Relaxed point defects in Cu2HgSnTe4 (I-42m)

Each is one defect in a periodic cell, named by the atoms that it adds and removes. Nearby atoms may have rearranged, and its site needn't be the most stable one. Unless it was free, the lattice is the bulk crystal's, which may come from another functional.

Sn in place of one Cu atom (Cu11Hg6Sn7Te24, charge +1), relaxed in r2SCAN+rVV10:
48
Lattice="3.1101 -9.3303 -6.1475 3.1101 9.3303 -6.1475 9.3303 -3.1101 6.1475" pbc="T T T"
Cu 6.243 -3.15 -9.22
Te 10.901 -1.638 -7.991
Te 4.708 -1.531 -7.967
Te 7.798 -4.705 -7.94
Te 4.623 4.744 -7.829
Te 8.258 1.093 -7.398
Sn 6.213 -6.167 -6.193
Hg 9.282 -3.062 -6.167
Sn 12.258 0.065 -6.247
Sn 6.181 -0.111 -6.048
Te 4.834 -4.309 -4.635
Te 13.669 -1.642 -4.574
Te 4.563 7.783 -4.456
Te 7.66 -7.742 -4.396
Te 10.808 -4.721 -4.417
Te 4.694 1.563 -4.401
Te 7.706 4.746 -4.357
Te 7.805 -1.56 -4.301
Te 10.971 1.581 -4.294
Cu 6.248 -9.487 -3.215
Sn 3.41 -6.431 -3.069
Cu 9.29 -6.288 -3.086
Cu 3.157 0.015 -3.073
Cu 9.375 0.019 -3.07
Cu 6.263 3.078 -3.075
Cu 12.331 -3.22 -3.034
Cu 6.322 -3.088 -2.929
Te 10.848 -7.846 -1.801
Te 10.856 -1.597 -1.751
Te 1.584 1.57 -1.772
Te 7.804 1.551 -1.76
Te 10.858 4.621 -1.774
Te 7.81 -4.717 -1.708
Te 4.669 -1.556 -1.745
Hg 12.23 -6.054 -0.174
Sn 9.278 -3.075 0.011
Sn 3.106 -3.033 0.018
Hg 12.362 -0.042 0.035
Hg 6.174 0.077 0.006
Sn 9.298 3.121 0.002
Hg 6.29 -6.075 0.193
Te 7.76 -1.529 1.74
Te 10.875 -4.569 1.755
Te 10.85 1.59 1.757
Cu 6.282 -3.135 3.046
Cu 9.392 -6.138 3.073
Cu 9.362 -0.027 3.063
Hg 9.263 -3.044 6.064

Sn in place of one Cu atom (Cu11Hg6Sn7Te24, charge +2, atomic moments summing to 0.7 μB), relaxed in r2SCAN+rVV10:
48
Lattice="3.1101 -9.3303 -6.1475 3.1101 9.3303 -6.1475 9.3303 -3.1101 6.1475" pbc="T T T"
Cu 6.25 -3.144 -9.217
Te 7.793 -4.7 -7.926
Te 4.706 -1.552 -7.947
Te 10.89 -1.578 -7.933
Te 7.991 1.362 -7.669
Te 4.466 4.835 -7.679
Sn 6.261 -6.256 -6.21
Hg 9.309 -3.104 -6.161
Sn 6.158 -0.077 -6.071
Te 4.863 -4.403 -4.632
Te 13.777 -1.745 -4.619
Te 7.752 -7.745 -4.402
Te 10.863 -4.691 -4.407
Te 7.8 -1.54 -4.363
Te 4.702 1.549 -4.363
Te 4.654 7.779 -4.373
Te 10.909 1.536 -4.347
Te 7.747 4.695 -4.34
Cu 6.283 -9.379 -3.138
Cu 9.348 -6.257 -3.087
Sn 3.125 -6.203 -3.098
Cu 3.149 -0.019 -3.076
Cu 9.353 -0.013 -3.057
Cu 12.384 -3.179 -3.014
Cu 6.318 -3.086 -2.979
Cu 6.257 3.082 -3.042
Te 10.873 -7.836 -1.798
Te 7.834 -4.695 -1.75
Te 4.673 -1.576 -1.755
Te 7.81 1.546 -1.754
Te 1.588 1.567 -1.808
Te 10.829 4.635 -1.773
Te 10.855 -1.601 -1.745
Sn 9.224 -9.262 -0.073
Hg 12.243 -6.072 -0.143
Hg 0.109 -0.1 -0.142
Sn 9.29 -3.098 0.015
Hg 6.213 0.025 -0.01
Sn 9.305 3.108 0.009
Hg 6.316 -6.075 0.127
Sn 3.169 -3.036 0.07
Hg 12.283 -0.133 0.133
Te 7.773 -1.552 1.744
Te 10.859 -4.608 1.765
Te 10.842 1.602 1.786
Cu 9.302 -6.169 3.033
Cu 6.243 -3.102 3.058
Cu 9.344 -0.026 3.052

Sn in place of one Hg atom (Cu12Hg5Sn7Te24, charge +2), relaxed in r2SCAN+rVV10:
48
Lattice="3.1101 -9.3303 -6.1475 3.1101 9.3303 -6.1475 9.3303 -3.1101 6.1475" pbc="T T T"
Cu 6.242 -3.117 -9.213
Cu 9.329 0.007 -9.197
Cu 6.245 3.076 -9.222
Te 7.774 -4.706 -7.921
Te 4.69 -1.565 -7.893
Te 10.894 -1.568 -7.926
Te 7.748 1.52 -7.864
Te 4.679 4.65 -7.91
Hg 9.278 -3.076 -6.153
Sn 6.22 -6.157 -6.097
Sn 6.181 -0.006 -6.117
Te 7.745 -7.747 -4.393
Te 4.647 -4.652 -4.387
Te 10.87 -4.644 -4.385
Te 7.748 -1.528 -4.382
Te 13.948 -1.522 -4.407
Te 4.664 1.573 -4.381
Te 10.888 1.556 -4.367
Te 7.752 4.696 -4.374
Te 4.675 7.776 -4.41
Cu 9.35 -6.245 -3.082
Cu 6.251 -3.139 -3.074
Cu 12.469 -3.144 -3.06
Cu 3.129 -0.024 -3.086
Cu 9.348 -0.029 -3.078
Cu 6.253 3.086 -3.064
Te 10.896 -7.806 -1.779
Te 7.801 -4.678 -1.768
Te 4.686 -1.577 -1.786
Te 10.892 -1.587 -1.769
Te 1.59 1.549 -1.758
Te 7.817 1.555 -1.772
Te 10.863 4.618 -1.731
Sn 9.26 -9.255 -0.061
Sn 3.154 -3.13 -0.06
Sn 12.421 -12.424 -0.005
Hg 6.212 -6.193 -0.016
Hg 12.4 -6.198 -0.01
Sn 9.321 -3.115 -0.023
Hg 6.184 0.031 -0.012
Hg 12.403 0 -0.007
Sn 9.253 3.068 0.082
Te 10.855 -4.633 1.747
Te 7.795 -1.56 1.711
Te 10.878 1.57 1.783
Cu 9.361 -6.217 3.09
Cu 6.263 -3.109 3.054
Cu 9.345 -0.042 3.074

Hg in place of one Cu atom (Cu23Hg13Sn12Te48, charge +1), relaxed in r2SCAN+rVV10:
96
Lattice="-9.3303 -9.3303 -6.1475 9.3303 -9.3303 -6.1475 6.2202 -6.2202 12.295" pbc="T T T"
Hg 0.007 -15.558 -9.224
Te 4.718 -13.983 -7.914
Te 1.707 -17.258 -7.746
Te -1.706 -13.859 -7.749
Hg 3.102 -21.756 -6.151
Hg 3.197 -15.451 -6.072
Sn 0.025 -12.394 -6.114
Sn 6.219 -12.424 -6.145
Te 7.612 -7.925 -4.532
Te 4.691 -17.136 -4.371
Te 1.52 -13.983 -4.369
Te 7.747 -13.966 -4.392
Te -1.542 -10.884 -4.376
Te 4.636 -10.926 -4.393
Te -4.679 -7.764 -4.388
Te 1.531 -7.759 -4.39
Cu 3.114 -18.675 -3.078
Cu 0.009 -15.571 -3.059
Cu 6.225 -15.55 -3.084
Cu -3.072 -12.47 -3.09
Cu 9.329 -12.455 -3.065
Cu -6.159 -9.4 -3.121
Cu 0.002 -9.327 -3.071
Cu -3.082 -6.242 -3.099
Cu 3.089 -6.217 -3.068
Cu 3.093 -12.451 -3.048
Cu 6.142 -9.387 -3.011
Te 4.642 -20.252 -1.764
Te 7.823 -17.076 -1.787
Te 4.649 -14.023 -1.755
Te -4.606 -10.904 -1.755
Te 7.783 -10.884 -1.753
Te 1.582 -17.106 -1.746
Te -1.555 -14.029 -1.748
Te 1.561 -10.87 -1.746
Te -1.559 -7.786 -1.745
Te 4.614 -7.795 -1.747
Te 1.56 -4.643 -1.75
Hg 6.129 -18.543 -0.091
Sn 3.094 -15.535 -0.004
Sn 9.315 -15.538 0.004
Hg -0.015 -12.435 0.008
Hg 6.2 -12.444 0.005
Sn 9.288 -9.368 0.04
Sn -3.108 -9.322 -0.007
Sn 3.09 -9.34 0.013
Hg -0.007 -6.199 0.014
Sn 3.11 -3.115 -0.009
Hg 6.126 -6.306 0.091
Te 7.908 -20.063 1.595
Te 10.887 -17.067 1.741
Te -4.648 -14 1.748
Te 4.634 -17.066 1.758
Te 1.564 -14.003 1.755
Te 7.771 -14.012 1.76
Te -1.575 -10.861 1.755
Te 4.654 -10.866 1.756
Te 10.864 -10.883 1.769
Te 1.568 -7.779 1.756
Te 7.785 -7.803 1.794
Te 4.625 -4.634 1.783
Te 1.569 -1.597 1.758
Cu 3.056 -18.613 3.029
Cu 12.467 -15.556 3.048
Cu 0.025 -9.347 3.048
Cu 9.395 -18.616 3.108
Cu 6.217 -15.552 3.086
Cu -0.005 -15.545 3.052
Cu 9.328 -12.452 3.066
Cu -3.11 -12.434 3.054
Cu 3.115 -12.444 3.059
Cu 6.203 -9.335 3.102
Cu 3.103 -6.219 3.078
Te 1.513 -17.093 4.401
Te 7.769 -17.118 4.391
Te -1.54 -13.965 4.372
Te 4.675 -13.977 4.394
Te 10.895 -14 4.37
Te 1.565 -10.898 4.376
Te 7.759 -10.913 4.393
Te 4.672 -7.751 4.4
Te 1.536 -4.683 4.406
Hg -3.033 -15.617 6.084
Hg 3.116 -15.545 6.145
Sn 0.045 -12.46 6.104
Sn 6.219 -12.445 6.14
Sn 12.376 -12.416 6.115
Hg 9.304 -9.314 6.143
Sn 6.214 -6.215 6.146
Hg 9.33 -15.527 6.156
Hg 3.114 -9.328 6.152
Te 4.683 -10.908 7.891
Te 10.869 -10.898 7.911
Te 7.748 -7.755 7.903
Cu 6.221 -9.339 9.207
Te 4.646 -7.808 10.519

One Cu vacancy (Cu23Hg12Sn12Te48, charge -1), relaxed in r2SCAN+rVV10:
95
Lattice="-9.3303 -9.3303 -6.1475 9.3303 -9.3303 -6.1475 6.2202 -6.2202 12.295" pbc="T T T"
Te -1.534 -16.956 -10.457
Te 1.414 -17.079 -7.978
Te -1.409 -14.017 -7.984
Te 4.647 -13.972 -7.893
Sn 0.035 -18.643 -6.162
Hg 3.023 -15.618 -6.208
Hg -3.035 -15.444 -6.21
Sn -0.05 -12.433 -6.166
Sn 6.206 -12.44 -6.153
Hg 3.11 -21.76 -6.133
Sn -6.234 -12.422 -6.14
Hg 3.11 -9.33 -6.143
Hg 9.246 -9.249 -6.07
Te 1.538 -20.195 -4.382
Te -1.541 -17.112 -4.422
Te 4.65 -17.114 -4.402
Te -4.676 -13.982 -4.409
Te 1.533 -13.966 -4.422
Te 7.754 -13.978 -4.388
Te -7.769 -10.88 -4.383
Te -1.559 -10.891 -4.386
Te 4.702 -10.88 -4.38
Te -4.701 -7.755 -4.378
Te 1.535 -7.752 -4.392
Cu 3.105 -18.662 -3.052
Cu 6.22 -15.564 -3.083
Cu -0.001 -15.541 -3.098
Cu 3.134 -12.455 -3.109
Cu -3.127 -12.436 -3.063
Cu 9.332 -12.438 -3.077
Cu 0.001 -9.334 -3.079
Cu 6.26 -9.272 -3.117
Cu 3.134 -6.233 -3.09
Cu -6.261 -9.292 -3.001
Cu -3.134 -6.215 -3.049
Te 1.562 -17.073 -1.752
Te -1.571 -14.007 -1.758
Te 4.654 -14.016 -1.755
Te 1.59 -10.875 -1.77
Te 7.8 -10.845 -1.756
Te 1.586 -4.654 -1.76
Te 4.646 -20.228 -1.726
Te 7.774 -17.11 -1.739
Te -4.662 -10.856 -1.748
Te -1.575 -7.794 -1.748
Te 4.673 -7.775 -1.744
Hg 0.012 -18.656 0.013
Sn 3.119 -15.554 0.007
Sn 9.333 -15.555 -0.013
Sn -3.116 -15.543 -0.004
Hg 0.006 -12.422 0
Hg 6.235 -12.418 -0.015
Sn -3.12 -9.325 0.011
Sn 3.116 -9.314 -0.013
Hg -0.001 -6.205 -0.001
Hg 6.294 -18.731 0.074
Te 7.792 -14.012 1.741
Te 4.641 -10.871 1.747
Te 7.727 -20.364 1.846
Te 1.587 -20.225 1.757
Te 4.65 -17.112 1.755
Te 10.851 -17.099 1.764
Te 1.56 -14.018 1.761
Te -1.581 -10.874 1.766
Te 1.562 -7.799 1.758
Cu 9.274 -18.708 3.003
Cu 6.246 -15.58 3.048
Cu 6.246 -9.343 3.04
Cu 3.152 -18.695 3.137
Cu 12.446 -15.572 3.081
Cu -0.015 -15.549 3.096
Cu 3.118 -12.455 3.07
Cu -3.109 -12.447 3.102
Cu 9.332 -12.445 3.064
Cu 0.001 -9.343 3.082
Cu 3.118 -6.227 3.062
Te 1.543 -17.131 4.391
Te 7.769 -17.137 4.399
Te -1.533 -13.974 4.434
Te 4.7 -13.998 4.382
Te 10.898 -13.984 4.391
Te 1.554 -10.907 4.397
Te 7.766 -10.902 4.393
Te 4.697 -7.768 4.383
Te 1.549 -4.683 4.387
Sn 6.212 -12.434 6.143
Hg 3.089 -15.524 6.154
Sn 12.445 -12.472 6.164
Sn -0.011 -12.392 6.18
Hg 3.108 -9.311 6.152
Te 4.666 -10.908 7.913
Te 7.751 -7.754 7.903
Te 4.678 -4.687 7.918
Cu 6.222 -9.339 9.218
Te 4.671 -7.788 10.565

Cu in place of one Hg atom (Cu25Hg11Sn12Te48, charge -1), relaxed in r2SCAN+rVV10:
96
Lattice="-9.3303 -9.3303 -6.1475 9.3303 -9.3303 -6.1475 6.2202 -6.2202 12.295" pbc="T T T"
Te -1.43 -17.222 -10.679
Cu -0.013 -15.614 -9.29
Te 1.55 -17.122 -7.904
Te -1.526 -14.013 -7.936
Te 4.707 -13.943 -7.893
Sn -0.005 -18.645 -6.154
Hg -3.144 -15.514 -6.153
Hg 3.134 -15.534 -6.159
Sn -0.016 -12.456 -6.165
Sn 6.274 -12.38 -6.166
Hg -3.156 -9.328 -6.14
Cu 9.315 -9.328 -6.137
Te 4.675 -17.133 -4.386
Te 1.537 -13.983 -4.402
Te 7.752 -13.96 -4.386
Te -1.551 -10.914 -4.398
Te 4.697 -10.896 -4.391
Te -4.706 -7.755 -4.38
Te 1.534 -7.756 -4.393
Cu 3.11 -18.674 -3.061
Cu -0.002 -15.554 -3.083
Cu 6.227 -15.559 -3.082
Cu 3.138 -12.46 -3.101
Cu -3.125 -12.439 -3.062
Cu 9.382 -12.399 -3.131
Cu -6.281 -9.375 -3.139
Cu 0.001 -9.341 -3.084
Cu 6.299 -9.303 -3.139
Cu -3.115 -6.228 -3.062
Cu 3.111 -6.232 -3.057
Te 7.813 -17.093 -1.756
Te -1.578 -14.017 -1.752
Te -4.686 -10.864 -1.77
Te 1.584 -10.885 -1.766
Te 7.81 -10.875 -1.765
Te 4.684 -7.81 -1.785
Te 4.649 -20.251 -1.744
Te 1.562 -17.093 -1.745
Te 4.651 -14.026 -1.744
Te -1.572 -7.809 -1.741
Te 1.574 -4.648 -1.743
Hg 6.223 -18.667 0.002
Sn 3.082 -15.539 0.016
Sn 9.349 -15.542 -0.003
Hg -0.007 -12.424 0.003
Hg 6.233 -12.429 0.001
Sn -3.127 -9.355 0
Sn 3.122 -9.325 -0.022
Hg -0.014 -6.196 0.01
Sn 3.051 -3.054 0.023
Te 1.431 -1.439 1.613
Te 1.571 -7.802 1.745
Te 7.77 -7.782 1.749
Te 4.62 -4.623 1.749
Te 7.794 -20.242 1.756
Te 4.642 -17.082 1.756
Te 10.89 -17.078 1.773
Te 1.533 -14.013 1.784
Te 7.786 -14.026 1.762
Te -1.59 -10.893 1.775
Te 4.642 -10.873 1.754
Te 10.858 -10.864 1.756
Cu 3.114 -18.671 3.068
Cu 9.332 -18.658 3.059
Cu 6.21 -15.554 3.095
Cu 12.509 -15.606 3.118
Cu -0.047 -15.521 3.126
Cu -3.071 -12.492 3.137
Cu 9.336 -12.455 3.074
Cu 3.108 -12.449 3.067
Cu 0.012 -9.352 3.057
Cu 6.222 -9.34 3.075
Cu 3.107 -6.221 3.063
Te 1.525 -17.137 4.387
Te 7.764 -17.125 4.403
Te 4.674 -13.972 4.42
Te 10.93 -13.985 4.386
Te 1.511 -10.942 4.401
Te 7.764 -10.909 4.4
Te 4.667 -7.77 4.399
Te 1.541 -4.661 4.375
Te -1.674 -14.125 4.54
Sn -0.065 -12.5 6.123
Hg 3.079 -9.358 6.149
Hg 9.356 -15.534 6.15
Sn 12.488 -12.498 6.176
Sn 6.206 -12.416 6.169
Hg 9.336 -9.338 6.18
Sn 6.213 -6.229 6.153
Hg 3.119 -3.118 6.163
Te 4.675 -10.882 7.944
Te 10.919 -10.938 7.906
Te 7.75 -7.765 7.918
Te 4.688 -4.688 7.921
Cu 6.19 -9.295 9.294
Te 4.788 -7.665 10.686
